Relaxed structures from a DFT study of an adatom of N on the S face on free-standing monolayer MoSSe (Janus 2H)

They can include metastable forms and reference structures, such as a clean host or a free molecule. Learned potentials proposed many of the starting structures, and made any amorphous part.

A slab (Mo36NS36Se36, charge -2, net moment 1 μB), relaxed in r2SCAN+rVV10:
109
Lattice="19.4219 0 0 -9.7109 16.8198 0 0 0 19" pbc="T T F"
Se -0.002 1.89 7.129
Se 16.187 1.89 7.132
Se 6.455 13.073 7.129
Se 9.731 13.073 7.13
Se -8.075 15.873 7.128
Se 4.838 15.873 7.131
Se 8.091 15.885 7.147
Se 3.232 1.866 7.157
Se 6.473 1.867 7.163
Se 9.713 1.866 7.164
Se 12.953 1.866 7.157
Se -1.619 4.676 7.162
Se 1.617 4.677 7.161
Se 4.854 4.672 7.163
Se 8.093 4.672 7.165
Se 11.332 4.671 7.165
Se 14.568 4.676 7.161
Se -3.235 7.477 7.169
Se -0.001 7.477 7.168
Se 3.235 7.476 7.167
Se 6.473 7.477 7.163
Se 9.712 7.477 7.164
Se 12.951 7.476 7.167
Se -4.852 10.277 7.168
Se -1.618 10.278 7.171
Se 1.616 10.278 7.168
Se 4.851 10.277 7.161
Se 8.093 10.284 7.155
Se 11.335 10.277 7.159
Se -6.47 13.079 7.16
Se -3.234 13.079 7.167
Se -0.001 13.079 7.168
Se 3.233 13.079 7.16
Se -4.851 15.881 7.16
Se -1.618 15.882 7.167
Se 1.616 15.881 7.161
Mo 0.021 0.011 8.802
Mo 16.165 0.01 8.804
Mo -1.616 2.798 8.838
Mo 1.606 2.802 8.838
Mo 4.853 2.801 8.849
Mo 8.093 2.801 8.85
Mo 11.334 2.799 8.848
Mo 14.576 2.802 8.841
Mo 8.092 8.415 8.846
Mo 6.471 11.222 8.838
Mo 9.716 11.221 8.839
Mo -8.094 14.02 8.836
Mo 4.859 14.018 8.838
Mo 8.091 13.994 8.803
Mo -6.481 16.809 8.837
Mo 3.243 16.812 8.839
Mo 6.473 -0.002 8.851
Mo -3.237 5.606 8.853
Mo 0 5.607 8.854
Mo 3.235 5.605 8.851
Mo 6.473 5.607 8.85
Mo 9.712 5.607 8.853
Mo 12.951 5.605 8.852
Mo -4.853 8.41 8.858
Mo -1.618 8.409 8.858
Mo 1.618 8.41 8.856
Mo 4.855 8.411 8.853
Mo 11.331 8.412 8.851
Mo -6.474 11.212 8.85
Mo -3.237 11.213 8.857
Mo 0 11.213 8.859
Mo 3.236 11.214 8.851
Mo -4.855 14.015 8.852
Mo -1.618 14.015 8.855
Mo 1.619 14.014 8.851
Mo 0.002 16.817 8.854
S -0.006 1.849 10.357
S 16.193 1.849 10.357
S 3.225 1.86 10.357
S 6.472 1.867 10.369
S 9.714 1.869 10.37
S 12.958 1.861 10.361
S -1.619 4.661 10.367
S 1.617 4.664 10.369
S 4.854 4.67 10.369
S 8.091 4.671 10.37
S 11.333 4.668 10.37
S 14.57 4.666 10.371
S -3.235 7.472 10.377
S 0 7.474 10.377
S 3.237 7.473 10.373
S 6.477 7.478 10.369
S 9.709 7.481 10.369
S 12.946 7.474 10.374
S -4.857 10.281 10.376
S -1.619 10.277 10.378
S 1.622 10.279 10.377
S 4.86 10.287 10.368
S 8.092 10.291 10.359
S 11.327 10.285 10.369
S -6.483 13.086 10.365
S -3.237 13.082 10.376
S 0.002 13.084 10.376
S 3.245 13.086 10.367
S 6.487 13.096 10.356
S 9.699 13.098 10.354
S -8.111 15.888 10.356
S -4.863 15.886 10.368
S -1.62 15.885 10.373
S 1.628 15.884 10.369
S 4.874 15.889 10.357
S 8.093 15.884 10.384
N 8.096 15.886 11.872

A slab (Mo36NS36Se36, net moment 1 μB), relaxed in r2SCAN+rVV10:
109
Lattice="19.4219 0 0 -9.7109 16.8198 0 0 0 19" pbc="T T F"
Se 8.084 15.89 7.233
Se 0.003 1.873 7.315
Se 3.24 1.869 7.346
Se 16.18 1.862 7.337
Se -1.62 4.674 7.348
Se 8.094 10.276 7.346
Se -6.469 13.08 7.346
Se 3.234 13.082 7.348
Se 6.471 13.077 7.314
Se 9.714 13.076 7.317
Se -8.086 15.887 7.317
Se 4.859 15.893 7.337
Se 6.477 1.868 7.363
Se 9.713 1.868 7.367
Se 12.949 1.868 7.358
Se 1.62 4.673 7.352
Se 4.858 4.672 7.361
Se 8.094 4.671 7.366
Se 11.331 4.671 7.367
Se 14.566 4.669 7.36
Se -3.237 7.475 7.363
Se 0 7.476 7.36
Se 3.238 7.475 7.36
Se 6.475 7.474 7.361
Se 9.713 7.473 7.363
Se 12.949 7.473 7.366
Se -4.854 10.277 7.362
Se -1.618 10.279 7.364
Se 1.618 10.278 7.36
Se 4.856 10.277 7.352
Se 11.33 10.277 7.355
Se -3.235 13.082 7.362
Se 0 13.083 7.363
Se -4.853 15.886 7.356
Se -1.617 15.886 7.366
Se 1.621 15.887 7.36
Mo 3.222 0 9.032
Mo 1.611 2.79 9.029
Mo 4.852 2.801 9.048
Mo 14.576 2.792 9.043
Mo 17.808 2.787 9.022
Mo -3.235 5.6 9.048
Mo 0 5.6 9.043
Mo 3.236 5.603 9.049
Mo 4.858 8.413 9.049
Mo 8.093 8.414 9.048
Mo -6.479 11.218 9.046
Mo 3.243 11.217 9.043
Mo 6.482 11.227 9.029
Mo 9.704 11.226 9.031
Mo -4.862 14.018 9.046
Mo 1.625 14.018 9.048
Mo 4.871 14.02 9.022
Mo 11.317 14.024 9.017
Mo 8.088 14.061 8.965
Mo 3.251 16.817 9.043
Mo 6.522 16.793 9.003
Mo 9.67 16.801 8.965
Mo 6.47 0 9.053
Mo 9.716 -0.001 9.056
Mo 8.093 2.802 9.057
Mo 11.334 2.801 9.056
Mo 6.474 5.607 9.054
Mo 9.712 5.607 9.057
Mo 12.951 5.603 9.056
Mo -4.856 8.409 9.055
Mo -1.617 8.408 9.052
Mo 1.62 8.409 9.05
Mo 11.328 8.413 9.053
Mo -3.238 11.214 9.053
Mo 0.002 11.213 9.052
Mo -1.618 14.017 9.055
N 8.129 15.862 10.12
S -0.019 1.814 10.531
S 16.212 1.834 10.546
S 6.512 13.125 10.531
S 9.677 13.128 10.531
S -8.149 15.892 10.532
S 4.899 15.88 10.546
S 3.223 1.861 10.561
S 6.468 1.868 10.576
S 9.715 1.867 10.579
S 12.961 1.861 10.572
S -1.614 4.65 10.56
S 1.613 4.654 10.563
S 4.852 4.669 10.573
S 8.092 4.673 10.579
S 11.333 4.67 10.579
S 14.575 4.659 10.572
S -3.235 7.469 10.574
S 0.002 7.468 10.571
S 3.239 7.474 10.572
S 6.475 7.481 10.573
S 9.709 7.481 10.576
S 12.947 7.476 10.577
S -4.861 10.283 10.573
S -1.617 10.278 10.575
S 1.626 10.281 10.571
S 4.868 10.293 10.563
S 8.092 10.295 10.561
S 11.318 10.294 10.566
S -6.495 13.094 10.558
S -3.243 13.085 10.574
S 0.007 13.083 10.574
S 3.258 13.089 10.56
S -4.875 15.888 10.566
S -1.619 15.886 10.577
S 1.634 15.885 10.572
S 8.028 15.921 11.767

A slab (Mo36NS36Se36, net moment 1 μB), relaxed in HSE06:
109
Lattice="19.289 0 0 -9.6445 16.7047 0 0 0 19" pbc="T T F"
Se 8.029 15.782 7.241
Se 16.07 1.848 7.341
Se 0.003 1.858 7.322
Se 3.218 1.856 7.349
Se -1.608 4.642 7.349
Se 8.038 10.206 7.348
Se -6.425 12.99 7.348
Se 3.213 12.993 7.349
Se 6.429 12.989 7.321
Se 9.646 12.988 7.322
Se -8.032 15.778 7.324
Se 4.827 15.784 7.342
Se 6.432 1.855 7.364
Se 9.646 1.856 7.367
Se 12.86 1.855 7.358
Se 1.609 4.64 7.354
Se 4.824 4.64 7.362
Se 8.039 4.639 7.367
Se 11.253 4.639 7.367
Se 14.467 4.637 7.361
Se -3.215 7.424 7.363
Se 0.001 7.425 7.36
Se 3.216 7.423 7.361
Se 6.431 7.423 7.362
Se 9.646 7.422 7.364
Se 12.86 7.423 7.366
Se -4.821 10.207 7.363
Se -1.607 10.208 7.364
Se 1.608 10.208 7.36
Se 4.823 10.207 7.354
Se 11.252 10.207 7.357
Se -3.213 12.993 7.363
Se 0.001 12.993 7.364
Se -4.821 15.777 7.358
Se -1.606 15.777 7.366
Se 1.61 15.778 7.361
Mo 3.2 0 9.027
Mo 6.426 0 9.045
Mo 9.649 -0.001 9.048
Mo 12.873 -0.002 9.036
Mo 1.6 2.771 9.025
Mo 4.819 2.781 9.041
Mo 8.038 2.783 9.049
Mo 11.256 2.782 9.047
Mo 14.475 2.773 9.035
Mo 17.686 2.77 9.018
Mo -3.213 5.562 9.04
Mo 0 5.562 9.037
Mo 3.214 5.564 9.042
Mo 6.43 5.568 9.046
Mo 9.646 5.568 9.049
Mo 12.862 5.564 9.047
Mo -4.822 8.351 9.046
Mo -1.606 8.35 9.044
Mo 1.609 8.351 9.043
Mo 4.825 8.355 9.041
Mo 8.038 8.356 9.041
Mo 11.251 8.355 9.045
Mo -6.434 11.141 9.038
Mo -3.215 11.137 9.045
Mo 0.003 11.137 9.045
Mo 3.221 11.14 9.036
Mo 6.438 11.149 9.024
Mo 9.637 11.149 9.026
Mo -4.828 13.922 9.039
Mo -1.607 13.921 9.047
Mo 1.615 13.922 9.041
Mo 4.837 13.924 9.018
Mo 11.24 13.927 9.013
Mo 8.035 13.967 8.965
Mo 6.478 16.678 9
Mo 9.602 16.684 8.968
N 8.071 15.755 10.111
S -0.018 1.805 10.521
S 3.202 1.849 10.549
S 16.099 1.825 10.534
S -1.603 4.621 10.547
S 1.602 4.623 10.549
S 4.835 10.222 10.549
S 8.037 10.223 10.548
S -6.448 13.003 10.545
S 3.234 12.999 10.547
S 6.466 13.034 10.52
S 9.613 13.036 10.52
S -8.09 15.782 10.521
S 4.863 15.77 10.534
S 12.872 1.849 10.557
S 6.425 1.855 10.561
S 9.648 1.855 10.564
S 4.819 4.637 10.559
S 8.037 4.641 10.564
S 11.255 4.638 10.564
S 14.474 4.628 10.557
S -3.213 7.418 10.559
S 0.002 7.417 10.556
S 3.217 7.423 10.557
S 6.431 7.429 10.559
S 9.643 7.429 10.561
S 12.859 7.425 10.561
S -4.827 10.212 10.558
S -1.606 10.208 10.56
S 1.615 10.21 10.556
S 11.241 10.223 10.551
S -3.22 12.995 10.559
S 0.006 12.994 10.559
S -4.84 15.779 10.552
S -1.608 15.777 10.562
S 1.622 15.776 10.558
S 7.959 15.822 11.759

A slab (Mo36NS36Se36, charge +1, net moment 2 μB), relaxed in HSE06:
109
Lattice="19.289 0 0 -9.6445 16.7047 0 0 0 19" pbc="T T F"
Se 6.425 1.852 7.5
Se 9.64 1.852 7.474
Se 12.853 1.854 7.476
Se 16.073 1.856 7.51
Se 4.825 4.641 7.504
Se 8.042 4.642 7.478
Se 11.259 4.643 7.48
Se 14.478 4.642 7.51
Se -3.214 7.404 7.525
Se -0.01 7.393 7.537
Se 3.21 7.422 7.5
Se 6.435 7.427 7.478
Se 9.653 7.429 7.48
Se 12.865 7.424 7.498
Se -4.83 10.203 7.511
Se -1.622 10.19 7.509
Se 1.591 10.192 7.492
Se 4.817 10.206 7.474
Se 8.044 10.212 7.48
Se 11.256 10.213 7.498
Se -6.446 13.002 7.525
Se -3.237 12.988 7.509
Se -0.022 12.98 7.488
Se 3.199 12.981 7.472
Se 6.425 12.987 7.476
Se 9.652 13 7.51
Se -4.854 15.783 7.537
Se -1.629 15.77 7.493
Se 1.59 15.768 7.472
Se 4.807 15.767 7.473
Se 8.037 15.774 7.51
Se 0.037 1.877 7.622
Se 3.199 1.87 7.586
Se -1.601 4.604 7.564
Se 1.612 4.619 7.586
Se -8.064 15.799 7.564
Mo 6.427 0 9.191
Mo 17.634 2.734 9.243
Mo 4.859 2.799 9.209
Mo 8.047 2.786 9.165
Mo 11.246 2.781 9.158
Mo 14.442 2.774 9.181
Mo 3.247 5.592 9.209
Mo 6.445 5.576 9.17
Mo 9.649 5.57 9.161
Mo 12.855 5.565 9.179
Mo 16.071 5.553 9.22
Mo -1.616 8.344 9.206
Mo 1.607 8.349 9.191
Mo 14.462 8.345 9.195
Mo 4.829 8.359 9.165
Mo 8.041 8.355 9.161
Mo 11.251 8.351 9.175
Mo -3.223 11.131 9.193
Mo -0.009 11.129 9.179
Mo 3.207 11.13 9.161
Mo 6.424 11.132 9.158
Mo 9.64 11.134 9.179
Mo 12.851 11.135 9.195
Mo -4.833 13.917 9.206
Mo -1.618 13.916 9.179
Mo 1.595 13.913 9.158
Mo 4.806 13.909 9.155
Mo 8.016 13.904 9.181
Mo 11.238 13.924 9.22
Mo -0.009 16.701 9.161
Mo 3.197 16.696 9.155
Mo 6.4 16.687 9.176
Mo 9.578 16.688 9.243
Mo 3.203 0.004 9.251
Mo 1.668 2.819 9.344
Mo -0.002 5.556 9.251
N -0.436 1.603 10.525
S 12.83 1.841 10.681
S 15.993 1.817 10.718
S 6.472 1.86 10.704
S 9.648 1.852 10.678
S 8.053 4.645 10.681
S 11.244 4.633 10.682
S 14.44 4.626 10.709
S 4.869 4.667 10.715
S -3.227 7.421 10.723
S -0.002 7.441 10.729
S 6.442 7.435 10.681
S 9.642 7.422 10.682
S 12.847 7.418 10.7
S 3.24 7.458 10.704
S -4.83 10.203 10.71
S -1.612 10.211 10.708
S 1.607 10.214 10.693
S 4.821 10.213 10.678
S 8.027 10.204 10.682
S 11.24 10.2 10.7
S -6.439 12.982 10.723
S -3.215 12.987 10.708
S -0.003 12.99 10.687
S 3.202 12.986 10.674
S 6.402 12.974 10.681
S 9.62 12.975 10.709
S 7.963 15.724 10.718
S -4.808 15.765 10.729
S -1.602 15.773 10.693
S 1.596 15.768 10.674
S 4.788 15.756 10.679
S 3.34 1.848 10.766
S -1.623 4.609 10.752
S 1.664 4.752 10.766
S -8.072 15.778 10.752
S 0.626 2.218 11.528

A slab (Mo36NS36Se36, net moment 1 μB), relaxed in HSE06:
109
Lattice="19.289 0 0 -9.6445 16.7047 0 0 0 19" pbc="T T F"
Se 6.445 1.844 7.608
Se 9.649 1.848 7.593
Se 12.858 1.851 7.608
Se 4.838 4.65 7.601
Se 8.057 4.645 7.587
Se 11.273 4.646 7.605
Se 3.212 7.445 7.607
Se 6.444 7.44 7.587
Se 9.666 7.437 7.602
Se 12.877 7.429 7.637
Se 1.583 10.195 7.622
Se 4.817 10.218 7.592
Se 8.052 10.224 7.605
Se 11.264 10.223 7.637
Se -0.028 12.977 7.623
Se 3.193 12.983 7.601
Se 6.424 12.995 7.608
Se -1.632 15.763 7.622
Se 1.588 15.764 7.601
Se 4.804 15.767 7.611
Se 3.236 1.849 7.666
Se 16.081 1.854 7.684
Se -1.596 4.572 7.744
Se 14.491 4.642 7.655
Se 1.612 4.663 7.666
Se -3.206 7.399 7.675
Se -0.017 7.385 7.681
Se -4.826 10.207 7.659
Se -1.625 10.187 7.655
Se -6.448 13.014 7.675
Se -3.243 12.989 7.655
Se 9.657 13.014 7.655
Se -8.091 15.822 7.744
Se -4.866 15.783 7.681
Se 8.039 15.785 7.684
Se 0.039 1.879 7.846
Mo 6.432 0.004 9.317
Mo 4.879 2.8 9.302
Mo 8.056 2.788 9.275
Mo 11.245 2.78 9.281
Mo 14.428 2.772 9.325
Mo 3.256 5.611 9.302
Mo 6.455 5.583 9.27
Mo 9.655 5.573 9.277
Mo 12.859 5.567 9.313
Mo 14.467 8.347 9.34
Mo 1.612 8.353 9.317
Mo 4.835 8.368 9.275
Mo 8.046 8.36 9.277
Mo 11.256 8.356 9.307
Mo -3.221 11.134 9.339
Mo -0.009 11.13 9.316
Mo 3.205 11.131 9.286
Mo 6.422 11.133 9.281
Mo 9.643 11.138 9.313
Mo 12.855 11.141 9.34
Mo -1.619 13.917 9.316
Mo 1.59 13.911 9.289
Mo 4.797 13.905 9.288
Mo 8.006 13.894 9.325
Mo -0.011 16.7 9.286
Mo 3.188 16.691 9.288
Mo 6.374 16.673 9.335
Mo 3.21 0.026 9.395
Mo 1.759 2.872 9.409
Mo 0.019 5.552 9.395
Mo 16.074 5.555 9.373
Mo -1.612 8.344 9.354
Mo -4.832 13.922 9.354
Mo 11.24 13.928 9.373
Mo 17.615 2.697 9.452
Mo 9.535 16.692 9.451
S 12.813 1.837 10.815
S 6.479 1.872 10.815
S 9.645 1.855 10.797
S 8.053 4.649 10.788
S 11.24 4.634 10.805
S 4.878 4.673 10.804
S 6.444 7.435 10.788
S 9.64 7.423 10.801
S 12.846 7.419 10.836
S 3.253 7.46 10.815
S 1.612 10.212 10.823
S 4.821 10.21 10.797
S 8.025 10.202 10.805
S 11.24 10.201 10.836
S -0.003 12.991 10.823
S 3.195 12.98 10.804
S 6.39 12.963 10.815
S 4.761 15.742 10.823
S -1.602 15.78 10.823
S 1.586 15.767 10.804
N -0.677 1.467 10.875
S 15.937 1.805 10.882
S 3.363 1.893 10.881
S -1.617 4.611 10.911
S 14.436 4.628 10.851
S 1.713 4.75 10.881
S -3.223 7.424 10.873
S 0.015 7.44 10.868
S -4.828 10.206 10.855
S -1.606 10.213 10.852
S -6.435 12.987 10.874
S -3.211 12.993 10.852
S 9.618 12.973 10.851
S 7.924 15.685 10.882
S -8.068 15.784 10.911
S -4.802 15.783 10.868
S 0.615 2.211 11.413

A slab (Mo36NS36Se36, charge -1), relaxed in HSE06:
109
Lattice="19.289 0 0 -9.6445 16.7047 0 0 0 19" pbc="T T F"
Se 9.649 1.844 7.542
Se 8.057 4.644 7.538
Se 6.443 7.439 7.538
Se 4.814 10.217 7.542
Se 6.448 1.841 7.557
Se 12.855 1.847 7.555
Se 16.079 1.846 7.633
Se 3.233 1.858 7.634
Se 4.838 4.649 7.55
Se 11.273 4.644 7.556
Se 14.49 4.639 7.604
Se 1.619 4.654 7.634
Se -3.204 7.395 7.626
Se -0.017 7.378 7.631
Se 3.211 7.447 7.557
Se 9.667 7.436 7.554
Se 12.879 7.428 7.589
Se -4.826 10.206 7.611
Se -1.626 10.184 7.606
Se 1.58 10.192 7.572
Se 8.051 10.224 7.556
Se 11.266 10.222 7.589
Se -6.449 13.016 7.626
Se -3.245 12.988 7.606
Se -0.03 12.974 7.574
Se 3.19 12.98 7.551
Se 6.42 12.993 7.555
Se 9.656 13.013 7.604
Se -4.87 15.785 7.631
Se -1.634 15.76 7.572
Se 1.585 15.76 7.551
Se 4.801 15.764 7.563
Se 8.032 15.785 7.632
Se -1.595 4.559 7.69
Se -8.101 15.827 7.69
Se 0.069 1.895 7.784
Mo 8.058 2.784 9.225
Mo 11.244 2.776 9.23
Mo 6.456 5.583 9.219
Mo 9.656 5.571 9.227
Mo 4.833 8.37 9.225
Mo 8.046 8.36 9.227
Mo 3.202 11.129 9.235
Mo 6.419 11.133 9.23
Mo 1.587 13.908 9.239
Mo 4.792 13.901 9.237
Mo -0.012 16.696 9.235
Mo 3.183 16.687 9.237
Mo 6.433 0.001 9.267
Mo 4.891 2.798 9.252
Mo 14.42 2.77 9.272
Mo 3.261 5.62 9.252
Mo 12.859 5.565 9.262
Mo 16.073 5.553 9.32
Mo -4.819 8.346 9.291
Mo -1.61 8.342 9.305
Mo 1.61 8.354 9.267
Mo 11.257 8.355 9.258
Mo -6.433 11.141 9.291
Mo -3.221 11.133 9.29
Mo -0.011 11.129 9.266
Mo 9.642 11.137 9.262
Mo -4.832 13.922 9.305
Mo -1.619 13.914 9.266
Mo 8.002 13.886 9.272
Mo 11.239 13.926 9.32
Mo 6.366 16.667 9.289
Mo 3.215 0.025 9.353
Mo 19.165 0.003 9.397
Mo 17.622 2.674 9.397
Mo 1.774 2.88 9.399
Mo 0.023 5.555 9.353
N -0.605 1.506 10.666
S 9.646 1.851 10.747
S 8.054 4.646 10.736
S 6.443 7.435 10.736
S 4.819 10.211 10.747
S 12.812 1.834 10.764
S 15.931 1.8 10.837
S 3.374 1.892 10.835
S 6.484 1.867 10.767
S 11.241 4.63 10.753
S 14.438 4.625 10.797
S 4.88 4.673 10.755
S 1.718 4.76 10.835
S -3.22 7.418 10.824
S 0.015 7.441 10.823
S 9.64 7.421 10.751
S 12.848 7.416 10.785
S 3.252 7.464 10.767
S -4.827 10.205 10.805
S -1.606 10.211 10.803
S 1.61 10.212 10.773
S 8.023 10.203 10.753
S 11.24 10.201 10.785
S -6.437 12.991 10.824
S -3.211 12.992 10.803
S -0.005 12.989 10.774
S 3.191 12.977 10.754
S 6.387 12.961 10.764
S 9.617 12.975 10.797
S 4.754 15.736 10.774
S 7.917 15.679 10.837
S -4.799 15.78 10.823
S -1.603 15.777 10.773
S 1.583 15.763 10.754
S -1.609 4.592 10.855
S -8.079 15.799 10.855
S 0.638 2.224 11.462

A slab (Mo36NS36Se36, charge +1), relaxed in rev-vdW-DF2:
109
Lattice="19.416 0 0 -9.708 16.8147 0 0 0 19" pbc="T T F"
Se 4.844 10.276 7.65
Se 3.243 1.874 7.749
Se 6.482 1.862 7.698
Se 9.722 1.863 7.69
Se 12.974 1.871 7.733
Se 4.865 4.668 7.689
Se 8.106 4.665 7.668
Se 11.347 4.662 7.69
Se -3.228 7.442 7.73
Se -0.014 7.453 7.736
Se 3.235 7.486 7.675
Se 6.482 7.471 7.65
Se 9.725 7.466 7.659
Se 12.96 7.46 7.691
Se -4.852 10.27 7.695
Se -1.629 10.265 7.704
Se 1.601 10.271 7.682
Se 8.098 10.273 7.651
Se 11.338 10.271 7.673
Se -6.479 13.088 7.711
Se -3.253 13.085 7.706
Se -0.015 13.079 7.692
Se 3.223 13.082 7.681
Se 6.453 13.069 7.67
Se 9.717 13.08 7.692
Se -4.893 15.9 7.747
Se -1.632 15.882 7.702
Se 1.616 15.885 7.701
Se 4.846 15.89 7.73
Se 14.585 4.649 7.751
Se 1.621 4.7 7.752
Se -8.126 15.906 7.781
Se 8.065 15.875 7.779
Se 16.244 1.874 7.876
Se -1.596 4.593 7.863
Se 0.038 1.883 7.993
Mo 6.473 0.006 9.421
Mo 9.702 -0.001 9.405
Mo 4.894 2.813 9.42
Mo 8.106 2.806 9.392
Mo 11.326 2.802 9.41
Mo 6.494 5.615 9.373
Mo 9.717 5.606 9.378
Mo 12.942 5.605 9.417
Mo 3.278 5.651 9.409
Mo -1.622 8.412 9.432
Mo 1.625 8.417 9.404
Mo 4.868 8.419 9.363
Mo 8.099 8.404 9.358
Mo 11.329 8.403 9.38
Mo 14.559 8.407 9.41
Mo -3.243 11.211 9.408
Mo -0.006 11.21 9.399
Mo 3.232 11.204 9.376
Mo 6.464 11.189 9.361
Mo 9.709 11.193 9.377
Mo 12.941 11.203 9.399
Mo 8.061 13.945 9.407
Mo -4.864 14.01 9.427
Mo -1.626 14.012 9.407
Mo 1.608 14.007 9.398
Mo 4.839 13.993 9.402
Mo 11.322 13.994 9.435
Mo 3.22 16.807 9.431
Mo 3.221 0.021 9.485
Mo 14.543 2.806 9.492
Mo 1.759 2.916 9.53
Mo 0.013 5.634 9.494
Mo 16.161 5.614 9.484
Mo 6.426 16.77 9.501
Mo 9.644 16.717 9.562
Mo 17.793 2.805 9.699
S 6.512 1.88 10.948
S 9.705 1.87 10.937
S 4.907 4.704 10.932
S 8.104 4.684 10.915
S 11.309 4.678 10.935
S 3.277 7.523 10.928
S 6.489 7.486 10.898
S 9.705 7.476 10.905
S 12.928 7.483 10.936
S -4.863 10.277 10.94
S -1.621 10.292 10.947
S 1.625 10.287 10.928
S 4.857 10.27 10.904
S 8.085 10.258 10.898
S 11.317 10.261 10.92
S 6.442 13.011 10.927
S 9.696 13.025 10.94
S -3.237 13.075 10.948
S -0.005 13.074 10.936
S 3.222 13.055 10.926
S -1.617 15.878 10.946
S 1.594 15.866 10.946
N -0.584 1.206 11.02
S 3.342 1.89 11.016
S 12.898 1.857 10.978
S 14.518 4.695 11.003
S 1.721 4.829 11.02
S -3.254 7.512 10.977
S 0.013 7.528 10.98
S -6.473 13.052 10.956
S 7.977 15.697 11.011
S -8.085 15.832 11.014
S 4.793 15.828 10.984
S -4.84 15.875 10.972
S 16.072 1.837 11.079
S -1.668 4.786 11.08
S 0.266 2.52 11.35

A slab (Mo36NS36Se36, net moment 1 μB), relaxed in rev-vdW-DF2:
109
Lattice="19.416 0 0 -9.708 16.8147 0 0 0 19" pbc="T T F"
Se 3.256 1.862 7.643
Se 6.486 1.857 7.585
Se 9.712 1.86 7.569
Se 12.942 1.863 7.584
Se 1.622 4.692 7.643
Se 4.869 4.68 7.577
Se 8.109 4.676 7.563
Se 11.346 4.676 7.581
Se 14.586 4.671 7.63
Se 3.233 7.492 7.585
Se 6.486 7.488 7.563
Se 9.729 7.486 7.578
Se 12.962 7.478 7.612
Se -4.858 10.274 7.634
Se -1.635 10.254 7.63
Se 1.594 10.262 7.598
Se 4.848 10.284 7.569
Se 8.105 10.291 7.581
Se 11.338 10.29 7.612
Se -3.263 13.074 7.63
Se -0.027 13.063 7.6
Se 3.215 13.068 7.578
Se 6.466 13.08 7.584
Se 9.72 13.1 7.631
Se -1.642 15.867 7.598
Se 1.598 15.867 7.578
Se 4.836 15.87 7.589
Se 16.187 1.865 7.661
Se -1.605 4.604 7.718
Se -3.227 7.447 7.65
Se -0.016 7.436 7.656
Se -6.491 13.1 7.651
Se -8.142 15.926 7.719
Se -4.895 15.886 7.656
Se 8.091 15.889 7.662
Se 0.041 1.893 7.818
Mo 6.475 0.004 9.318
Mo 4.91 2.82 9.303
Mo 8.109 2.807 9.276
Mo 11.318 2.798 9.282
Mo 14.521 2.791 9.326
Mo 3.279 5.645 9.304
Mo 6.497 5.62 9.271
Mo 9.719 5.61 9.277
Mo 12.944 5.604 9.313
Mo 1.623 8.408 9.318
Mo 4.867 8.422 9.277
Mo 8.099 8.415 9.277
Mo 11.331 8.41 9.306
Mo 14.563 8.402 9.339
Mo -3.242 11.207 9.339
Mo -0.009 11.203 9.317
Mo 3.226 11.203 9.287
Mo 6.465 11.206 9.282
Mo 9.707 11.211 9.313
Mo 12.94 11.214 9.339
Mo -1.629 14.008 9.317
Mo 1.6 14.002 9.29
Mo 4.828 13.996 9.29
Mo 8.059 13.983 9.326
Mo -0.011 16.81 9.287
Mo 3.209 16.801 9.289
Mo 6.415 16.783 9.338
Mo 3.233 0.024 9.395
Mo 1.768 2.889 9.411
Mo 0.019 5.59 9.395
Mo 16.18 5.592 9.373
Mo -1.622 8.399 9.354
Mo -4.863 14.013 9.354
Mo 11.315 14.02 9.373
Mo 17.735 2.713 9.451
Mo 9.598 16.806 9.452
S 12.897 1.85 10.834
S 6.521 1.884 10.834
S 9.708 1.867 10.816
S 4.911 4.704 10.825
S 8.107 4.679 10.807
S 11.314 4.664 10.823
S 3.274 7.508 10.834
S 6.487 7.484 10.807
S 9.704 7.471 10.819
S 1.623 10.279 10.842
S 4.853 10.277 10.817
S 8.078 10.269 10.823
S 6.432 13.047 10.834
S -0.003 13.077 10.842
S 3.216 13.065 10.823
S 4.792 15.845 10.844
S -1.613 15.883 10.842
S 1.596 15.87 10.823
N -0.692 1.472 10.888
S 16.04 1.818 10.902
S 3.384 1.902 10.901
S -1.625 4.639 10.927
S 14.531 4.659 10.869
S 1.72 4.782 10.902
S -3.244 7.472 10.891
S 0.014 7.49 10.886
S 12.931 7.467 10.853
S -4.86 10.272 10.872
S -1.617 10.28 10.871
S 11.314 10.268 10.853
S -6.477 13.072 10.891
S -3.232 13.078 10.871
S 9.682 13.058 10.87
S 7.977 15.786 10.902
S -8.121 15.891 10.928
S -4.833 15.885 10.886
S 0.62 2.222 11.437
